Trigonal CuIn4P4Se from first principles

CuIn4P4Se was built from HgIn4As4Se (R3m; itself a constructed crystal) by replacing As by P, then replacing Hg by Cu.

How was it computed?
Structure relaxed by r2SCAN in our DFT code. Relaxed separately: the hybrid HSE06 (our DFT code), PBEsol (our DFT code) and the machine-learned potential MACE-MPA-0.

Computing times, on virtual CPUs of a shared AMD EPYC server
Method | k-points | One run
r2SCAN (our DFT code) | 9×9×9 | 4 min on 1 CPU
PBEsol (our DFT code) | 9×9×9 | 2.6 min on 1 CPU
rMS-RPBEl (VASP) | 9×9×9 | not given
r2SCAN+SOC (our DFT code) | 9×9×9 | 2.5 min on 4 CPUs
HSE06 (our DFT code) | 9×9×9 | 1.7 min on 16 CPUs
MACE-MPA-0 | n/a | under 1 s on 1 CPU
One run is the wall time to compute the 10-atom cell from scratch, at fixed geometry with those k-points, plus any analysis of its bands, orbitals and charges, which differs between methods.

The formation energy's elemental references include orthorhombic P. HSE06 tends to make a metal's bands too wide and its moments too large, so a GGA is often nearer to measurement. The density of states is a broadened average over interpolated bands, and can be 20% or more from the value at the Fermi level itself.

Where are the atoms?
data_CuIn4P4Se
_symmetry_space_group_name_H-M 'R3m'
_symmetry_Int_Tables_number 160
_cell_length_a 4.139
_cell_length_b 4.139
_cell_length_c 49.84
_cell_angle_alpha 90
_cell_angle_beta 90
_cell_angle_gamma 120
loop_
_atom_site_label
_atom_site_fract_x
_atom_site_fract_y
_atom_site_fract_z
P1 0 0 0.0435
P2 0 0 0.2499
P3 0 0 0.4457
P4 0 0 0.8477
Se1 0 0 0.653
In1 0 0 0.1985
In2 0 0 0.394
In3 0 0 0.6005
In4 0 0 0.7962
Cu1 0 0 0.9981

What is known of its stability?
At 0 K, r2SCAN finds no imaginary vibration at the zone centre.

What does the calculation predict?
Property | r2SCAN | HSE06 | PBEsol | MACE-MPA-0
Formation energy (eV/atom) | −0.314 | −0.264 | −0.169 | −0.221
Volume per atom (Å³) | 24.65 | 24.63 | 24.21 | 25.57
Bulk modulus (GPa) | n/a | n/a | n/a | 57
Density of states at E_F (states/eV per atom) | 0.33 | 0.25 | 0.32 | n/a
Highest phonon at Γ (cm⁻¹) | 328 | n/a | 323 | 327

It has no band gap in r2SCAN, and the states at the Fermi level are mainly P p and Cu d. It has none in HSE06 either.